Relaxed crystal structures

RbNaTiSe3 (C2/c), relaxed in r2SCAN+rVV10:
{"group": "C2/c", "cell": {"a": 7.221, "b": 13.914, "c": 6.879, "beta": 101.78}, "sites": [["Rb", "4e", 0, 0.2455, 0.25], ["Na", "4e", 0, 0.9221, 0.25], ["Ti", "4e", 0, 0.5518, 0.25], ["Se", "4e", 0, 0.7201, 0.25], ["Se", "8f", 0.2261, 0.4603, 0.4996]]}

Cs2TiSe3 (Cmcm), relaxed in r2SCAN+rVV10:
{"group": "Cmcm", "cell": {"a": 12.815, "b": 9.414, "c": 6.821}, "sites": [["Cs", "8g", 0.1532, 0.1638, 0.25], ["Ti", "4c", 0, 0.5794, 0.25], ["Se", "4c", 0, 0.8296, 0.25], ["Se", "8e", 0.3672, 0, 0]]}

Cs2Cu2TiSe4 (P42/mcm), relaxed in r2SCAN+rVV10:
{"group": "P4_2/mcm", "cell": {"a": 5.815, "c": 14.291}, "sites": [["Cs", "4j", 0.2592, 0.2592, 0.5], ["Ti", "2b", 0, 0, 0.25], ["Cu", "4e", 0, 0.5, 0.25], ["Se", "8o", 0.2421, 0.2421, 0.1562]]}

K2TiSe3 (C2/c), relaxed in r2SCAN+rVV10:
{"group": "C2/c", "cell": {"a": 11.977, "b": 8.609, "c": 6.845, "beta": 95.28}, "sites": [["K", "8f", 0.157, 0.1683, 0.2047], ["Ti", "4e", 0, 0.5849, 0.25], ["Se", "4e", 0, 0.8558, 0.25], ["Se", "8f", 0.1422, 0.4752, 0.4993]]}

K2TiSe2S (C2/c), relaxed in r2SCAN+rVV10:
{"group": "C2/c", "cell": {"a": 12.101, "b": 8.232, "c": 6.905, "beta": 97.54}, "sites": [["K", "8f", 0.1534, 0.1571, 0.1845], ["Ti", "4e", 0, 0.5884, 0.25], ["S", "4e", 0, 0.8556, 0.25], ["Se", "8f", 0.14, 0.4644, 0.5007]]}

Na2TiSe3 (C2/c), relaxed in r2SCAN+rVV10:
{"group": "C2/c", "cell": {"a": 11.41, "b": 7.619, "c": 6.844, "beta": 99.23}, "sites": [["Na", "8f", 0.1608, 0.1698, 0.1724], ["Ti", "4e", 0, 0.5899, 0.25], ["Se", "4e", 0, 0.8934, 0.25], ["Se", "8f", 0.1509, 0.4577, 0.505]]}

Na2TiSe2S (C2/c), relaxed in r2SCAN+rVV10:
{"group": "C2/c", "cell": {"a": 11.638, "b": 7.271, "c": 6.882, "beta": 101.66}, "sites": [["Na", "8f", 0.1547, 0.1446, 0.1492], ["Ti", "4e", 0, 0.592, 0.25], ["S", "4e", 0, 0.8937, 0.25], ["Se", "8f", 0.1492, 0.4583, 0.5188]]}

Na2TiSe2S (Imm2), relaxed in r2SCAN+rVV10:
{"group": "Imm2", "cell": {"a": 12.236, "b": 3.664, "c": 5.962}, "sites": [["Na", "4c", 0.3309, 0, 0.49], ["Ti", "2a", 0, 0, 0.5758], ["S", "2a", 0, 0, 0.9425], ["Se", "4c", 0.3601, 0, -0.0176]]}

Na4Ti2Se3S3 (P1), relaxed in r2SCAN+rVV10:
{"group": "P1", "cell": {"a": 6.934, "b": 6.932, "c": 7.019, "alpha": 76.7, "beta": 59.93, "gamma": 63.15}, "sites": [["Na", "1a", 0.92, 0.255, 0.66], ["Na", "1a", 0.4304, 0.7485, 0.6596], ["Na", "1a", 0.5946, 0.2589, 0.3411], ["Na", "1a", 0.0785, 0.7508, 0.3451], ["Ti", "1a", 0.2877, 0.2989, 0.0117], ["Ti", "1a", 0.7976, 0.7906, 0.0106], ["S", "1a", 0.4798, 0.4802, 0.0059], ["S", "1a", 0.9821, 0.9797, 0.0031], ["S", "1a", 0.8682, 0.5029, 0.2754], ["Se", "1a", 0.6368, -0.0013, 0.7289], ["Se", "1a", 0.1403, 0.4975, 0.7232], ["Se", "1a", 0.3566, -0.0022, 0.2897]]}

NaLiTiSe3 (Cm), relaxed in r2SCAN:
{"group": "Im", "cell": {"a": 11.988, "b": 3.66, "c": 6.018, "beta": 86.57}, "sites": [["Na", "2a", 0.168, 0.5, 0.005], ["Li", "2a", 0.8265, 0.5, -0.0489], ["Ti", "2a", -0.0017, 0, 0.5921], ["Se", "2a", 0.9812, 0, 0.9807], ["Se", "2a", 0.359, 0, 1.0049], ["Se", "2a", 0.6456, 0, 0.0042]]}

Na2TiSe2S (Pmmn), relaxed in r2SCAN+rVV10:
{"group": "Pmmn", "origin": 1, "cell": {"a": 12.23, "b": 3.662, "c": 5.966}, "sites": [["Na", "4f", 0.3308, 0, 0.2573], ["Ti", "2a", 0, 0, 0.3297], ["S", "2a", 0, 0, 0.6961], ["Se", "4f", 0.3599, 0, 0.7643]]}
